Relaxed structures from a DFT study of Tc on Si's site in Si (Fd-3m)

They can include metastable forms and reference structures, such as a clean host or a free molecule. Learned potentials proposed many of the starting structures, and made any amorphous part.

A periodic cell (Si255Tc, charge +1, net moment 2 μB), relaxed in DD-r2SCAN (8.5% exact exchange):
256
Lattice="-10.8755 10.8755 10.8755 10.8755 -10.8755 10.8755 10.8755 10.8755 -10.8755" pbc="T T T"
Si 9.516 9.516 -9.515
Si 10.875 8.156 -8.157
Si 8.156 10.876 -8.156
Si 9.516 6.797 -6.796
Si 6.797 9.517 -6.797
Si 6.798 14.951 -6.797
Si 8.155 8.156 -5.439
Si 5.438 10.875 -5.437
Si 5.441 16.307 -5.433
Si 4.083 4.083 -4.073
Si 9.516 4.079 -4.078
Si 14.954 4.078 -4.078
Si 6.797 6.798 -4.078
Si 12.234 6.796 -4.081
Si 4.078 9.517 -4.078
Si 9.514 9.516 -4.081
Si 6.797 12.236 -4.078
Si 4.078 14.951 -4.077
Si 5.436 2.717 -2.716
Si 16.311 2.72 -2.717
Si 8.155 5.437 -2.72
Si 13.589 5.436 -2.721
Si 5.435 8.156 -2.72
Si 10.871 8.153 -2.725
Si 2.718 10.876 -2.719
Si 8.154 10.871 -2.721
Si 5.438 13.592 -2.717
Si 2.723 16.311 -2.717
Si 4.079 1.36 -1.355
Si 9.516 1.36 -1.359
Si 14.953 1.359 -1.359
Si 1.359 4.08 -1.356
Si 6.797 4.079 -1.359
Si 12.234 4.075 -1.361
Si 4.079 6.797 -1.359
Si 9.515 6.796 -1.36
Si 1.36 9.516 -1.359
Si 6.794 9.516 -1.361
Si 4.077 12.235 -1.359
Si 1.358 14.954 -1.359
Si -0.001 0.001 0.002
Si 5.438 -0.001 0.002
Si 10.875 -0.001 0
Si 16.313 0.001 0
Si 2.718 2.72 0.002
Si 8.155 2.717 -0.001
Si 13.593 2.717 -0.001
Si -0.001 5.439 0.002
Si 5.435 5.436 -0.001
Si 10.871 5.432 -0.004
Si 16.311 5.435 0.002
Si 13.573 8.145 -0.011
Si 2.718 8.156 0
Si 8.15 8.152 -0.004
Si 0.002 10.876 -0.001
Si 5.435 10.875 -0.001
Si 10.863 10.855 -0.011
Si 2.719 13.595 0
Si 8.154 13.593 0.002
Si 0.001 16.315 0
Si 4.078 -1.36 1.36
Si 9.516 -1.358 1.36
Si 14.954 -1.359 1.359
Si 1.359 1.36 1.36
Si 6.797 1.359 1.361
Si 12.234 1.359 1.359
Si 17.672 1.359 1.36
Si -1.36 4.078 1.359
Si 4.078 4.078 1.361
Si 9.514 4.075 1.359
Si 14.954 4.074 1.359
Si 1.36 6.797 1.36
Si 6.794 6.796 1.359
Si 12.234 6.784 1.359
Si -1.355 9.515 1.359
Si 4.077 9.516 1.359
Si 9.502 9.515 1.359
Si 1.36 12.235 1.359
Si 6.792 12.236 1.359
Si -1.357 14.955 1.359
Si 4.077 14.954 1.36
Si 1.359 17.673 1.361
Si 5.438 -2.719 2.72
Si 10.874 -2.717 2.72
Si 16.314 -2.717 2.718
Si 2.718 0 2.719
Si 8.156 0 2.719
Si 13.594 0 2.719
Si -0.001 2.719 2.72
Si 5.438 2.719 2.718
Si 10.874 2.717 2.718
Si 16.314 2.717 2.72
Si -2.717 5.436 2.724
Si 2.718 5.438 2.719
Si 8.154 5.436 2.714
Si 13.594 5.43 2.719
Si 10.864 8.145 2.698
Si 0.002 8.156 2.72
Si 5.435 8.156 2.718
Si -2.711 10.876 2.719
Si 2.718 10.876 2.719
Si 8.148 10.876 2.719
Si 0.002 13.595 2.718
Si 5.435 13.595 2.72
Si 2.718 16.313 2.719
Si 4.078 -4.078 4.078
Si 9.514 -4.075 4.079
Si 14.954 -4.074 4.079
Si 1.359 -1.36 4.078
Si 6.797 -1.359 4.078
Si 12.234 -1.359 4.079
Si -1.36 1.359 4.078
Si 4.078 1.36 4.078
Si 9.516 1.358 4.078
Si 14.954 1.359 4.079
Si 1.359 4.078 4.077
Si 6.797 4.078 4.079
Si 12.234 4.074 4.079
Si -1.357 6.796 4.079
Si 4.077 6.797 4.078
Si 9.511 6.792 4.084
Si 14.954 6.784 4.08
Si -4.065 9.515 4.079
Si 1.36 9.516 4.079
Si 6.792 9.515 4.079
Si 12.2 9.481 4.113
Si -1.355 12.236 4.079
Si 4.077 12.235 4.079
Si 9.502 12.236 4.079
Si -4.074 14.959 4.084
Si 1.36 14.954 4.078
Si 6.794 14.955 4.079
Si 5.435 -5.436 5.439
Si 10.871 -5.432 5.442
Si 16.311 -5.435 5.436
Si 2.718 -2.72 5.436
Si 8.154 -2.717 5.439
Si 13.593 -2.717 5.439
Si -0.001 -0.001 5.436
Si 5.438 0.001 5.436
Si 10.875 0.001 5.438
Si -2.718 2.717 5.439
Si 2.719 2.72 5.436
Si 8.158 2.72 5.436
Si 13.595 2.717 5.439
Si 0.001 5.436 5.439
Si 5.438 5.439 5.436
Si 10.876 5.435 5.437
Si -2.713 8.152 5.442
Si 2.719 8.156 5.438
Si 8.154 8.158 5.437
Si -5.427 10.855 5.449
Si 0.002 10.875 5.439
Si 5.435 10.876 5.439
Si -2.717 13.593 5.436
Si 2.717 13.595 5.438
Si 8.15 13.599 5.442
Si -0.001 16.312 5.436
Si 9.515 -6.796 6.798
Si 6.797 -4.079 6.797
Si 12.234 -4.075 6.799
Si 4.079 -1.36 6.793
Si 9.516 -1.36 6.797
Si 1.358 1.36 6.793
Si 6.798 1.36 6.794
Si 12.235 1.358 6.797
Si -1.36 4.079 6.797
Si 4.078 4.08 6.794
Si 9.515 4.078 6.798
Si -4.078 6.796 6.798
Si 1.358 6.797 6.797
Si 6.796 6.797 6.798
Si 12.229 6.792 6.802
Si -6.797 9.515 6.811
Si -1.357 9.516 6.799
Si 4.077 9.516 6.797
Si 9.511 9.511 6.802
Si -4.074 12.24 6.802
Si 1.36 12.235 6.797
Si 6.794 12.235 6.799
Si 2.718 0 8.149
Si 10.871 -8.152 8.163
Si 8.155 -5.437 8.158
Si 13.589 -5.436 8.159
Si 5.436 -2.717 8.154
Si 10.874 -2.717 8.158
Si 8.158 0.005 8.155
Si 0.001 2.718 8.154
Si 5.441 2.723 8.151
Si 10.877 2.72 8.155
Si -2.718 5.437 8.158
Si 2.723 5.44 8.155
Si 8.157 5.439 8.156
Si -5.434 8.152 8.163
Si 0.001 8.156 8.158
Si 5.438 8.159 8.155
Si 10.876 8.158 8.159
Si -8.157 10.876 8.165
Si -2.717 10.871 8.159
Si 2.718 10.876 8.157
Si 8.154 10.88 8.159
Si -0.001 13.593 8.155
Si 9.514 -9.516 9.519
Si 6.797 -6.798 9.516
Si 4.083 -4.083 9.511
Si 9.516 -4.079 9.516
Si 1.358 -1.36 9.503
Si 6.802 -1.365 9.511
Si -1.365 1.365 9.511
Si 4.079 1.36 9.503
Si 9.519 1.36 9.515
Si -4.079 4.079 9.516
Si 1.354 4.083 9.511
Si 6.798 4.079 9.515
Si -6.797 6.796 9.519
Si -1.36 6.798 9.516
Si 4.078 6.8 9.515
Si 9.515 6.797 9.517
Si -9.517 9.515 9.521
Si -4.077 9.516 9.519
Si 1.359 9.517 9.516
Si 6.797 9.515 9.516
Si 8.154 -8.156 10.878
Si 8.159 -2.717 10.877
Si 5.449 0.021 10.864
Si 2.739 2.73 10.864
Si 8.162 2.723 10.872
Si -5.438 5.436 10.878
Si 0.001 5.44 10.877
Si 5.441 5.444 10.871
Si -8.156 8.156 10.878
Si -2.718 8.156 10.878
Si 2.719 8.159 10.875
Si 8.158 8.159 10.875
Si 6.802 -4.083 12.23
Si 4.113 -1.394 12.2
Si 1.324 1.394 12.2
Si 6.81 1.36 12.234
Si -1.365 4.083 12.23
Si 4.079 4.092 12.234
Si -4.079 6.797 12.234
Si 1.358 6.802 12.234
Si 6.798 6.8 12.235
Si 5.449 -2.73 13.615
Tc 2.718 0 13.595
Si -0.012 2.731 13.615
Si 5.449 2.73 13.574
Si -2.721 5.44 13.599
Si 2.718 5.446 13.595
Si 8.158 5.44 13.59
Si 4.113 1.394 14.989
Si 1.358 4.092 14.955
Si 2.739 -2.73 16.325
Si -0.012 0.021 16.325
Si 2.698 2.73 16.325
Si 1.358 1.36 17.686

A periodic cell (Si255Tc, net moment 1 μB), relaxed in DD-r2SCAN (8.5% exact exchange):
256
Lattice="-10.8755 10.8755 10.8755 10.8755 -10.8755 10.8755 10.8755 10.8755 -10.8755" pbc="T T T"
Si 9.516 9.517 -9.516
Si 10.876 8.158 -8.157
Si 8.156 10.875 -8.156
Si 9.518 6.799 -6.797
Si 6.796 9.516 -6.798
Si 10.876 5.438 -5.437
Si 8.154 8.156 -5.439
Si 9.517 4.079 -4.077
Si 14.953 4.08 -4.077
Si 6.796 6.795 -4.079
Si 12.234 6.798 -4.078
Si 4.077 9.516 -4.079
Si 9.513 9.515 -4.079
Si 6.794 12.235 -4.08
Si 4.078 14.954 -4.079
Si 10.876 2.719 -2.718
Si 16.311 2.72 -2.717
Si 8.156 5.438 -2.719
Si 13.592 5.439 -2.717
Si 5.436 8.155 -2.72
Si 10.873 8.157 -2.72
Si 2.718 10.875 -2.719
Si 8.151 10.874 -2.722
Si 5.436 13.594 -2.719
Si 2.72 16.315 -2.72
Si 4.078 1.359 -1.36
Si 9.518 1.36 -1.357
Si 14.953 1.36 -1.358
Si 20.388 1.36 -1.358
Si 1.359 4.077 -1.359
Si 6.796 4.078 -1.361
Si 12.234 4.078 -1.358
Si 4.077 6.796 -1.36
Si 9.515 6.798 -1.359
Si 1.359 9.516 -1.36
Si 6.795 9.515 -1.36
Si 12.228 9.52 -1.362
Si 4.077 12.235 -1.36
Si 9.507 12.235 -1.363
Si 1.359 14.955 -1.36
Si -0.001 0.001 0
Si 5.438 -0.001 0
Si 10.876 0 0.002
Si 16.311 0 0.002
Si 2.719 2.718 -0.001
Si 8.154 2.718 -0.001
Si 13.594 2.72 0.001
Si 0 5.437 0
Si 5.436 5.436 -0.001
Si 10.873 5.436 0.001
Si 2.718 8.156 0
Si 8.154 8.156 0
Si 13.574 8.154 -0.002
Si 0 10.876 0
Si 5.436 10.875 0
Si 10.867 10.873 -0.003
Si 2.719 13.595 0
Si 8.153 13.594 0
Si 0.001 16.315 -0.001
Si 4.077 -1.359 1.359
Si 9.516 -1.36 1.36
Si 14.953 -1.36 1.36
Si 1.359 1.359 1.359
Si 6.796 1.359 1.36
Si 12.235 1.36 1.36
Si 17.671 1.36 1.36
Si -1.358 4.076 1.359
Si 4.077 4.077 1.359
Si 9.513 4.077 1.359
Si 14.954 4.079 1.36
Si 1.359 6.797 1.36
Si 6.795 6.796 1.358
Si 12.228 6.794 1.364
Si -1.358 9.516 1.36
Si 4.077 9.515 1.359
Si 9.511 9.516 1.36
Si 1.359 12.235 1.359
Si 6.795 12.235 1.36
Si -1.358 14.955 1.358
Si 4.077 14.954 1.36
Si 1.359 17.674 1.359
Si 5.436 -2.717 2.719
Si 10.874 -2.72 2.72
Si 16.313 -2.72 2.718
Si 2.718 0 2.719
Si 8.156 0 2.719
Si 13.594 0 2.719
Si 0.001 2.717 2.719
Si 5.436 2.717 2.719
Si 10.874 2.72 2.718
Si 16.313 2.72 2.72
Si -2.714 5.434 2.721
Si 2.718 5.437 2.719
Si 8.151 5.434 2.717
Si 13.594 5.439 2.719
Si 0 8.156 2.72
Si 5.436 8.156 2.719
Si 10.867 8.154 2.717
Si -2.717 10.875 2.719
Si 2.718 10.875 2.719
Si 8.154 10.875 2.719
Si 0 13.595 2.719
Si 5.436 13.595 2.72
Si -2.714 16.316 2.717
Si 2.718 16.314 2.719
Si 4.077 -4.077 4.079
Si 9.513 -4.077 4.079
Si 14.954 -4.079 4.078
Si 1.36 -1.359 4.079
Si 6.796 -1.359 4.079
Si 12.235 -1.36 4.078
Si -1.359 1.359 4.079
Si 4.077 1.359 4.079
Si 9.516 1.36 4.078
Si 14.953 1.36 4.078
Si -4.076 4.077 4.079
Si 1.359 4.077 4.079
Si 6.794 4.076 4.079
Si 12.234 4.079 4.078
Si -1.358 6.796 4.08
Si 4.077 6.797 4.078
Si 9.507 6.794 4.079
Si -4.075 9.516 4.079
Si 1.359 9.515 4.079
Si 6.795 9.516 4.078
Si 12.232 9.505 4.09
Si -1.358 12.235 4.078
Si 4.077 12.235 4.079
Si 9.511 12.235 4.079
Si -4.07 14.957 4.079
Si 1.359 14.954 4.078
Si 5.436 -5.436 5.439
Si 10.873 -5.436 5.438
Si 2.719 -2.718 5.439
Si 8.154 -2.718 5.439
Si 13.594 -2.72 5.437
Si -0.001 -0.001 5.439
Si 5.438 0.001 5.439
Si 10.876 0 5.436
Si 16.311 0 5.436
Si -2.718 2.718 5.439
Si 2.718 2.718 5.439
Si 8.158 2.72 5.437
Si 13.593 2.72 5.437
Si -5.436 5.436 5.438
Si 0.001 5.436 5.439
Si 5.436 5.437 5.438
Si 10.875 5.441 5.435
Si -2.718 8.156 5.438
Si 2.719 8.156 5.439
Si 8.153 8.157 5.438
Si -5.43 10.873 5.441
Si 0 10.875 5.439
Si 5.436 10.876 5.439
Si 10.867 10.878 5.441
Si -2.716 13.594 5.438
Si 2.718 13.595 5.439
Si 8.154 13.595 5.438
Si 9.515 -6.798 6.797
Si 6.796 -4.078 6.799
Si 12.234 -4.078 6.797
Si 4.078 -1.359 6.798
Si 9.518 -1.36 6.795
Si 1.359 1.359 6.798
Si 6.799 1.36 6.796
Si 12.235 1.36 6.797
Si -1.359 4.078 6.799
Si 4.078 4.077 6.798
Si 9.517 4.08 6.797
Si -4.078 6.798 6.797
Si 1.359 6.796 6.799
Si 6.795 6.796 6.798
Si 12.235 6.799 6.795
Si -6.792 9.52 6.8
Si -1.358 9.515 6.798
Si 4.077 9.516 6.798
Si 9.507 9.516 6.801
Si -4.07 12.235 6.801
Si 1.359 12.235 6.798
Si 6.795 12.236 6.798
Si 10.873 -8.157 8.158
Si 8.156 -5.438 8.157
Si 13.592 -5.439 8.156
Si 5.437 -2.716 8.16
Si 10.876 -2.719 8.156
Si 2.718 0 8.158
Si 8.161 0.002 8.154
Si -0.001 2.716 8.16
Si 5.439 2.719 8.155
Si 10.876 2.72 8.155
Si -2.719 5.438 8.157
Si 2.72 5.436 8.158
Si 8.156 5.438 8.157
Si -5.436 8.157 8.158
Si 0.001 8.155 8.158
Si 5.436 8.157 8.157
Si 10.875 8.159 8.154
Si -8.157 10.875 8.156
Si -2.714 10.874 8.16
Si 2.718 10.875 8.158
Si 8.151 10.877 8.16
Si -5.438 13.592 8.154
Si 6.796 -6.795 9.517
Si 4.077 -4.076 9.518
Si 9.517 -4.079 9.516
Si 6.805 -1.359 9.513
Si 4.084 1.356 9.513
Si 9.517 1.361 9.515
Si -4.08 4.079 9.516
Si 1.359 4.076 9.519
Si 6.797 4.078 9.517
Si -6.797 6.798 9.516
Si -1.359 6.795 9.517
Si 4.078 6.797 9.517
Si 9.517 6.798 9.514
Si -9.517 9.517 9.515
Si -4.076 9.515 9.517
Si 1.359 9.516 9.517
Si 6.794 9.516 9.518
Si 8.154 -8.156 10.877
Si 5.437 -5.435 10.878
Si 8.16 -2.719 10.876
Si 5.446 0.002 10.873
Si 2.738 2.721 10.873
Si 8.158 2.719 10.876
Si -5.439 5.438 10.876
Si -0.001 5.435 10.878
Si 5.439 5.439 10.876
Si -8.158 8.157 10.875
Si -2.718 8.156 10.877
Si 2.718 8.156 10.876
Si 8.158 8.158 10.875
Si 6.805 -4.082 12.235
Si 4.08 -1.371 12.224
Si 1.357 1.371 12.224
Si 6.801 1.36 12.235
Si -1.368 4.082 12.235
Si 4.084 4.081 12.239
Si -4.081 6.799 12.235
Si 1.359 6.796 12.236
Si 6.799 6.798 12.235
Si 5.446 -2.722 13.597
Tc 2.718 0 13.595
Si -0.009 2.722 13.597
Si 5.446 2.722 13.592
Si -2.724 5.441 13.596
Si 2.718 5.437 13.595
Si 4.084 -4.081 14.95
Si 4.08 1.371 14.966
Si -4.081 4.079 14.955
Si 1.353 4.081 14.95
Si 2.738 -2.721 16.316
Si 2.698 2.721 16.316
Si 5.437 5.435 16.311
Si 1.353 1.356 17.676
Si 4.077 4.076 17.671

A periodic cell (Si255Tc, charge -1), relaxed in DD-r2SCAN (8.5% exact exchange):
256
Lattice="-10.8755 10.8755 10.8755 10.8755 -10.8755 10.8755 10.8755 10.8755 -10.8755" pbc="T T T"
Si 9.516 9.517 -9.517
Si 10.877 8.159 -8.156
Si 8.156 10.875 -8.156
Si 9.518 6.799 -6.798
Si 6.796 9.515 -6.798
Si 10.875 5.438 -5.437
Si 8.156 8.157 -5.437
Si 6.795 6.795 -4.079
Si 12.233 6.797 -4.077
Si 4.077 9.515 -4.079
Si 9.515 9.515 -4.077
Si 6.794 12.234 -4.08
Si 4.079 14.955 -4.077
Si 10.875 2.719 -2.719
Si 16.313 2.719 -2.719
Si 2.719 5.441 -2.715
Si 8.157 5.439 -2.718
Si 13.595 5.435 -2.722
Si 5.437 8.156 -2.719
Si 10.878 8.159 -2.716
Si 2.718 10.875 -2.719
Si 8.153 10.876 -2.722
Si 5.437 13.595 -2.719
Si 2.717 16.31 -2.715
Si 9.518 1.359 -1.357
Si 14.952 1.36 -1.358
Si 6.795 4.077 -1.361
Si 12.233 4.079 -1.36
Si 4.077 6.799 -1.357
Si 9.517 6.798 -1.358
Si 14.948 6.795 -1.361
Si 1.358 9.517 -1.358
Si 6.798 9.515 -1.36
Si 4.079 12.234 -1.358
Si 9.513 12.229 -1.361
Si 1.36 14.951 -1.357
Si 5.437 0 -0.002
Si 10.877 0 0.002
Si 16.311 0 0.002
Si 2.718 2.718 -0.002
Si 8.156 2.719 0
Si 13.594 2.721 0.001
Si -0.001 5.438 0
Si 5.437 5.438 0
Si 10.878 5.441 0.003
Si 2.718 8.159 0.002
Si 8.159 8.159 0.003
Si 5.44 10.876 0.001
Si 2.718 13.592 0.002
Si -0.001 16.313 0
Si 4.077 -1.359 1.358
Si 9.516 -1.361 1.36
Si 14.952 -1.361 1.361
Si 1.36 1.359 1.358
Si 6.796 1.359 1.359
Si 12.235 1.361 1.361
Si 17.671 1.36 1.36
Si -1.358 4.076 1.361
Si 4.077 4.077 1.359
Si 9.515 4.079 1.358
Si 14.952 4.083 1.361
Si 1.358 6.798 1.36
Si 6.798 6.797 1.358
Si 12.234 6.803 1.359
Si 4.079 9.517 1.361
Si 9.521 9.515 1.359
Si 1.357 12.234 1.361
Si 6.801 12.234 1.361
Si 4.079 14.953 1.36
Si 1.36 17.673 1.359
Si 5.435 -2.717 2.719
Si 16.312 -2.721 2.719
Si 2.718 0 2.719
Si 8.156 0 2.719
Si 13.594 0 2.719
Si 0.001 2.717 2.719
Si 5.435 2.717 2.719
Si 10.875 2.721 2.719
Si 16.312 2.721 2.719
Si -2.716 5.435 2.718
Si 2.718 5.438 2.719
Si 8.153 5.435 2.72
Si 13.594 5.445 2.719
Si -0.003 8.157 2.719
Si 5.44 8.157 2.719
Si 10.876 8.158 2.723
Si 2.718 10.875 2.719
Si 8.163 10.875 2.719
Si -0.003 13.594 2.719
Si 5.44 13.594 2.719
Si -2.716 16.316 2.72
Si 2.718 16.313 2.719
Si 4.077 -4.078 4.08
Si 9.515 -4.079 4.08
Si 1.36 -1.359 4.08
Si 6.796 -1.359 4.08
Si 12.235 -1.361 4.078
Si -1.359 1.359 4.08
Si 4.077 1.359 4.08
Si 9.516 1.36 4.078
Si 14.952 1.361 4.078
Si -4.078 4.079 4.08
Si 1.36 4.077 4.08
Si 6.794 4.076 4.078
Si 12.235 4.083 4.077
Si -1.361 6.797 4.08
Si 4.079 6.798 4.078
Si 9.513 6.795 4.073
Si 1.357 9.517 4.078
Si 6.801 9.517 4.077
Si -1.364 12.234 4.077
Si 4.079 12.234 4.078
Si 1.358 14.953 4.078
Si 5.437 -5.438 5.438
Si 2.718 -2.719 5.44
Si 8.156 -2.719 5.438
Si 13.594 -2.721 5.438
Si 0 0 5.44
Si 5.437 0 5.44
Si 10.877 0 5.436
Si 16.311 0 5.436
Si -2.719 2.719 5.438
Si 2.718 2.718 5.44
Si 8.156 2.719 5.438
Si 13.594 2.721 5.438
Si -0.001 5.438 5.438
Si 5.437 5.438 5.438
Si 10.875 5.441 5.438
Si -2.722 8.159 5.435
Si 2.718 8.159 5.436
Si 8.16 8.157 5.438
Si 13.59 8.158 5.436
Si -0.003 10.876 5.438
Si 5.44 10.875 5.438
Si 10.876 10.872 5.436
Si -2.723 13.594 5.438
Si 2.718 13.592 5.436
Si -5.439 16.309 5.438
Si 14.948 -6.795 6.8
Si 6.795 -4.077 6.799
Si 12.233 -4.079 6.798
Si 4.077 -1.358 6.802
Si 9.518 -1.359 6.795
Si 1.36 1.358 6.802
Si 6.797 1.361 6.799
Si 12.235 1.36 6.797
Si -1.359 4.077 6.799
Si 4.079 4.079 6.799
Si 9.517 4.08 6.796
Si -4.08 6.798 6.796
Si 1.36 6.799 6.795
Si 6.799 6.798 6.796
Si 12.24 6.795 6.8
Si -1.361 9.515 6.798
Si 4.079 9.517 6.797
Si 9.513 9.521 6.799
Si -4.077 12.229 6.8
Si 1.358 12.234 6.797
Si 6.798 12.236 6.798
Si -1.362 14.953 6.796
Si 4.077 14.951 6.795
Si 8.157 -5.439 8.156
Si 5.437 -2.719 8.161
Si 10.875 -2.719 8.157
Si 2.718 0 8.164
Si 8.159 -0.001 8.154
Si 0 2.718 8.161
Si 5.434 2.716 8.16
Si 10.875 2.719 8.157
Si -2.721 5.439 8.156
Si 2.717 5.441 8.154
Si 8.155 5.437 8.158
Si -5.441 8.159 8.154
Si -0.001 8.156 8.157
Si 5.437 8.156 8.157
Si 10.875 8.157 8.153
Si -2.716 10.876 8.16
Si 2.718 10.875 8.157
Si 8.153 10.875 8.16
Si -5.439 13.594 8.153
Si 9.515 -9.515 9.515
Si 6.795 -6.795 9.518
Si 12.233 -6.797 9.515
Si 9.513 -4.077 9.518
Si 1.358 -1.36 9.522
Si 6.799 -1.354 9.514
Si 4.078 1.36 9.522
Si 9.514 1.361 9.516
Si -4.077 4.077 9.518
Si 1.364 4.08 9.514
Si 6.795 4.077 9.518
Si -6.796 6.797 9.515
Si -1.359 6.795 9.518
Si 4.079 6.796 9.516
Si 9.517 6.798 9.514
Si -4.078 9.515 9.515
Si 1.36 9.515 9.517
Si 6.794 9.517 9.519
Si -6.799 12.234 9.512
Si 8.156 -8.157 10.875
Si 5.437 -5.434 10.876
Si 2.722 -2.717 10.877
Si 8.152 -2.719 10.876
Si 0.001 0.004 10.877
Si 5.435 -0.004 10.877
Si 10.872 0 10.876
Si -2.716 2.718 10.876
Si 2.714 2.717 10.877
Si 8.153 2.716 10.879
Si -5.438 5.438 10.875
Si 0 5.434 10.876
Si 5.434 5.435 10.879
Si -8.157 8.157 10.873
Si -2.719 8.157 10.875
Si 2.718 8.154 10.876
Si 8.156 8.156 10.876
Si 6.799 -4.08 12.241
Si 9.511 -1.358 12.236
Si 4.063 -1.345 12.25
Si 1.374 1.345 12.25
Si 6.791 1.36 12.235
Si -1.362 4.08 12.241
Si 4.078 4.072 12.235
Si 9.514 4.079 12.234
Si -4.081 6.799 12.236
Si 1.36 6.793 12.236
Si 6.797 6.796 12.234
Si 5.435 -2.717 13.591
Tc 2.718 0 13.595
Si 8.149 0 13.595
Si 0.001 2.717 13.591
Si 5.435 2.717 13.598
Si -2.723 5.441 13.594
Si 2.718 5.431 13.595
Si 0 8.154 13.594
Si 1.373 -1.345 14.939
Si 4.063 1.345 14.939
Si 6.799 4.08 14.949
Si 4.078 -4.073 14.955
Si 6.791 -1.36 14.955
Si -1.354 1.36 14.955
Si -4.078 4.079 14.955
Si 1.358 4.072 14.955
Si 4.077 6.793 14.953
Si 5.434 -5.435 16.311
Si 5.435 0.004 16.312
Si -2.717 2.716 16.311
Si 2.722 2.717 16.312
Si 0.002 5.435 16.311
Si 4.078 -1.36 17.667
Si 1.358 1.36 17.667
Si -1.359 4.077 17.672
Si 2.718 0 19.025
Si 0.002 2.716 19.03
Si 1.36 -1.358 20.388
Si 0 0 21.749
